Relaxed structures from a DFT study of Co(PF2) adsorbed on Al/Co-terminated CoAl(110)

They can include metastable forms and reference structures, such as a clean host or a free molecule. Learned potentials proposed many of the starting structures, and made any amorphous part.

A slab (Al32Co33F2P, net moment 1.7 μB), relaxed in rev-vdW-DF2 with the first 32 atoms held:
68
Lattice="9.8332 0 0 -3.2777 9.2708 0 0 0 22.5" pbc="T T F"
Al 0 0 6
Co 2.458 0 6
Al 4.917 0 6
Co 7.375 0 6
Co -0.819 2.318 6
Al 1.639 2.318 6
Co 4.097 2.318 6
Al 6.555 2.318 6
Al -1.639 4.635 6
Co 0.819 4.635 6
Al 3.278 4.635 6
Co 5.736 4.635 6
Co -2.458 6.953 6
Al 0 6.953 6
Co 2.458 6.953 6
Al 4.917 6.953 6
Co 0.819 1.159 8.007
Al 3.278 1.159 8.007
Co 5.736 1.159 8.007
Al 8.194 1.159 8.007
Al 0 3.477 8.007
Co 2.458 3.477 8.007
Al 4.917 3.477 8.007
Co 7.375 3.477 8.007
Co -0.819 5.794 8.007
Al 1.639 5.794 8.007
Co 4.097 5.794 8.007
Al 6.555 5.794 8.007
Al -1.639 8.112 8.007
Co 0.819 8.112 8.007
Al 3.278 8.112 8.007
Co 5.736 8.112 8.007
Al 4.915 0.004 10.04
Co 7.374 0.014 9.985
Al 9.829 0.006 10.018
Al 1.639 2.308 9.995
Co 4.1 2.313 10.003
Al 6.553 2.329 10.012
Co 9.009 2.327 9.993
Co 0.796 4.624 9.973
Al 3.297 4.628 10.028
Co 5.734 4.648 10.015
Al 8.183 4.638 10.036
Co -2.454 6.946 10.012
Al -0.002 6.959 10.027
Co 2.455 6.957 9.982
Al 4.913 6.951 10.033
Co -0.804 9.26 10.015
Co 0.831 1.194 11.931
Co 5.74 1.22 11.947
Co 2.445 3.392 11.924
Al 1.665 5.641 11.936
Co 5.729 8.119 11.943
Co 7.347 3.48 11.952
Co -0.803 5.872 12.044
Co 4.064 5.854 12.033
Co 0.811 8.071 12.044
Al 8.218 1.18 12.134
Al -0.034 3.491 12.142
Al -1.694 8.162 12.109
Al 3.304 8.213 12.051
Al 3.292 1.124 12.162
Al 4.887 3.517 12.15
Al 6.556 5.81 12.18
Co 2.286 6.934 13.721
P 0.118 6.596 13.831
F -0.737 7.618 14.781
F 0.204 5.476 15.032

A slab (Al32Co33F2P, net moment 0.2 μB), relaxed in rev-vdW-DF2 with the first 32 atoms held:
68
Lattice="9.8332 0 0 -3.2777 9.2708 0 0 0 22.5" pbc="T T F"
Al 0 0 6
Co 2.458 0 6
Al 4.917 0 6
Co 7.375 0 6
Co -0.819 2.318 6
Al 1.639 2.318 6
Co 4.097 2.318 6
Al 6.555 2.318 6
Al -1.639 4.635 6
Co 0.819 4.635 6
Al 3.278 4.635 6
Co 5.736 4.635 6
Co -2.458 6.953 6
Al 0 6.953 6
Co 2.458 6.953 6
Al 4.917 6.953 6
Co 0.819 1.159 8.007
Al 3.278 1.159 8.007
Co 5.736 1.159 8.007
Al 8.194 1.159 8.007
Al 0 3.477 8.007
Co 2.458 3.477 8.007
Al 4.917 3.477 8.007
Co 7.375 3.477 8.007
Co -0.819 5.794 8.007
Al 1.639 5.794 8.007
Co 4.097 5.794 8.007
Al 6.555 5.794 8.007
Al -1.639 8.112 8.007
Co 0.819 8.112 8.007
Al 3.278 8.112 8.007
Co 5.736 8.112 8.007
Al 4.917 0.006 10.007
Al 1.633 2.306 10.034
Co 4.073 2.334 10.022
Al 6.549 2.316 10.007
Co 9.006 2.306 9.987
Al -1.634 4.64 10.036
Co 0.846 4.617 10.009
Al 3.287 4.645 10.035
Co 5.738 4.636 10.003
Co -2.451 6.948 9.995
Al -0.003 6.947 10.036
Co 2.467 6.964 9.988
Al 4.929 6.958 10.006
Co -0.819 9.269 10.003
Co 4.099 9.269 9.986
Al 6.554 9.257 10.006
Co 0.805 1.086 11.931
Co 5.731 1.162 11.923
Co 7.335 3.449 11.941
Co 4.161 5.832 11.932
Co 5.754 8.099 11.94
Co 0.832 8.158 11.941
Al -0.08 3.383 12.043
Co -0.779 5.766 12.007
Al 1.701 5.9 12.045
Al 8.173 1.125 12.136
Al 3.284 1.16 12.125
Co 2.456 3.478 12.087
Al 4.917 3.471 12.125
Al 3.302 8.143 12.136
Al 6.6 5.79 12.153
Al -1.62 8.072 12.154
Co 0.809 4.641 13.706
P 2.433 3.482 14.204
F 2.356 2.081 15.003
F 3.728 4.006 15.013

A slab (Al32Co33F2P, net moment 2.6 μB), relaxed in rev-vdW-DF2 with the first 32 atoms held:
68
Lattice="9.8332 0 0 -3.2777 9.2708 0 0 0 22.5" pbc="T T F"
Al 0 0 6
Co 2.458 0 6
Al 4.917 0 6
Co 7.375 0 6
Co -0.819 2.318 6
Al 1.639 2.318 6
Co 4.097 2.318 6
Al 6.555 2.318 6
Al -1.639 4.635 6
Co 0.819 4.635 6
Al 3.278 4.635 6
Co 5.736 4.635 6
Co -2.458 6.953 6
Al 0 6.953 6
Co 2.458 6.953 6
Al 4.917 6.953 6
Co 0.819 1.159 8.007
Al 3.278 1.159 8.007
Co 5.736 1.159 8.007
Al 8.194 1.159 8.007
Al 0 3.477 8.007
Co 2.458 3.477 8.007
Al 4.917 3.477 8.007
Co 7.375 3.477 8.007
Co -0.819 5.794 8.007
Al 1.639 5.794 8.007
Co 4.097 5.794 8.007
Al 6.555 5.794 8.007
Al -1.639 8.112 8.007
Co 0.819 8.112 8.007
Al 3.278 8.112 8.007
Co 5.736 8.112 8.007
Co 7.37 0.004 9.999
Co -0.818 2.318 10.006
Al 1.635 2.315 10.027
Co 4.093 2.321 10.021
Al 6.565 2.325 10.004
Al -1.635 4.636 10.02
Co 0.832 4.627 10.003
Al 3.279 4.64 10.027
Co 5.738 4.639 9.998
Al 0.001 6.95 10.02
Co -2.456 6.952 9.991
Co 2.458 6.952 10.006
Al 4.919 6.96 10.014
Co -0.822 9.268 9.998
Al 1.635 9.259 10.004
Al 6.55 9.266 10.014
Co 0.795 1.14 11.936
Co 5.761 1.141 11.938
Co -0.822 5.796 11.939
Co 4.107 5.824 11.936
Co 5.738 8.11 11.943
Co 2.418 3.505 12.042
Co 7.386 3.463 11.951
Co 0.835 8.106 11.95
Al 3.258 1.126 12.082
Al -0.01 3.487 12.147
Al 4.941 3.507 12.081
Al 1.625 5.8 12.147
Al 6.567 5.802 12.135
Al -1.642 8.099 12.135
Al 8.192 1.143 12.163
Al 3.291 8.119 12.163
Co 4.812 1.815 13.867
P 3.037 3.069 14.027
F 1.911 2.411 14.995
F 3.28 4.351 14.994

A slab (Al32Co33F2P, net moment 1.4 μB), relaxed in rev-vdW-DF2 with the first 32 atoms held:
68
Lattice="9.8332 0 0 -3.2777 9.2708 0 0 0 22.5" pbc="T T F"
Al 0 0 6
Co 2.458 0 6
Al 4.917 0 6
Co 7.375 0 6
Co -0.819 2.318 6
Al 1.639 2.318 6
Co 4.097 2.318 6
Al 6.555 2.318 6
Al -1.639 4.635 6
Co 0.819 4.635 6
Al 3.278 4.635 6
Co 5.736 4.635 6
Co -2.458 6.953 6
Al 0 6.953 6
Co 2.458 6.953 6
Al 4.917 6.953 6
Co 0.819 1.159 8.007
Al 3.278 1.159 8.007
Co 5.736 1.159 8.007
Al 8.194 1.159 8.007
Al 0 3.477 8.007
Co 2.458 3.477 8.007
Al 4.917 3.477 8.007
Co 7.375 3.477 8.007
Co -0.819 5.794 8.007
Al 1.639 5.794 8.007
Co 4.097 5.794 8.007
Al 6.555 5.794 8.007
Al -1.639 8.112 8.007
Co 0.819 8.112 8.007
Al 3.278 8.112 8.007
Co 5.736 8.112 8.007
Al 4.945 6.993 9.93
Co 7.37 0.005 9.998
Al 1.625 2.298 10.006
Co 4.078 2.333 10.03
Al 6.547 2.322 10.003
Co 9.009 2.311 9.995
Co 0.84 4.622 10.03
Co 5.72 4.649 10.018
Al 8.188 4.633 10.023
Co -2.452 6.95 9.998
Al 0.007 6.947 10.003
Co 2.476 6.942 10.018
Co -0.824 9.264 9.995
Al 1.638 9.264 10.023
Al 6.552 9.267 10.027
Al 3.273 4.629 10.068
Co 0.812 1.149 11.94
Co 5.745 1.184 11.929
Co 7.35 3.439 11.937
Co -0.799 5.812 11.929
Co 4.221 5.969 11.891
Co 0.792 8.076 11.937
Co 5.701 8.063 11.93
Al 3.31 1.092 12.106
Al 8.195 1.126 12.144
Co 2.341 3.31 12.094
Al -0.073 3.485 12.106
Al -1.671 8.102 12.144
Al 4.914 3.492 12.172
Al 1.655 5.797 12.172
Al 6.611 5.762 12.184
Al 3.228 8.153 12.184
Co 3.502 4.953 13.698
P 2.324 3.286 14.171
F 2.895 2.043 15.03
F 0.963 3.409 15.03

A slab (Al32Co33F2P, net moment 2.6 μB), relaxed in rev-vdW-DF2 with the first 32 atoms held:
68
Lattice="9.8332 0 0 -3.2777 9.2708 0 0 0 22.5" pbc="T T F"
Al 0 0 6
Co 2.458 0 6
Al 4.917 0 6
Co 7.375 0 6
Co -0.819 2.318 6
Al 1.639 2.318 6
Co 4.097 2.318 6
Al 6.555 2.318 6
Al -1.639 4.635 6
Co 0.819 4.635 6
Al 3.278 4.635 6
Co 5.736 4.635 6
Co -2.458 6.953 6
Al 0 6.953 6
Co 2.458 6.953 6
Al 4.917 6.953 6
Co 0.819 1.159 8.007
Al 3.278 1.159 8.007
Co 5.736 1.159 8.007
Al 8.194 1.159 8.007
Al 0 3.477 8.007
Co 2.458 3.477 8.007
Al 4.917 3.477 8.007
Co 7.375 3.477 8.007
Co -0.819 5.794 8.007
Al 1.639 5.794 8.007
Co 4.097 5.794 8.007
Al 6.555 5.794 8.007
Al -1.639 8.112 8.007
Co 0.819 8.112 8.007
Al 3.278 8.112 8.007
Co 5.736 8.112 8.007
Al 4.918 0.004 10.047
Co 7.37 0.008 9.995
Al 9.825 0.011 10.018
Co -0.822 2.328 9.992
Al 1.642 2.311 9.996
Co 4.1 2.308 10.005
Al 6.555 2.328 10.009
Co 0.793 4.624 9.98
Al 3.295 4.621 10.019
Co 5.735 4.647 10.008
Al 8.183 4.632 10.036
Co -2.447 6.942 10.015
Al 0 6.955 10.03
Co 2.454 6.964 9.99
Al 4.918 6.955 10.015
Co -0.797 9.261 10.013
Co 0.84 1.21 11.928
Co 2.448 3.401 11.931
Al 1.662 5.663 11.928
Co 5.716 8.099 11.939
Co 5.75 1.225 11.951
Co 7.351 3.466 11.952
Co 4.116 5.827 12.011
Al -1.726 8.19 12.049
Al 8.227 1.172 12.133
Co -0.802 5.851 12.072
Co 0.8 8.016 12.122
Al 3.287 8.213 12.084
Al 3.298 1.119 12.175
Al -0.028 3.487 12.154
Al 4.895 3.509 12.152
Al 6.565 5.791 12.169
Co 2.807 6.603 13.726
P -0.02 6.898 13.717
F 1.056 6.252 14.904
F -0.925 7.524 14.902
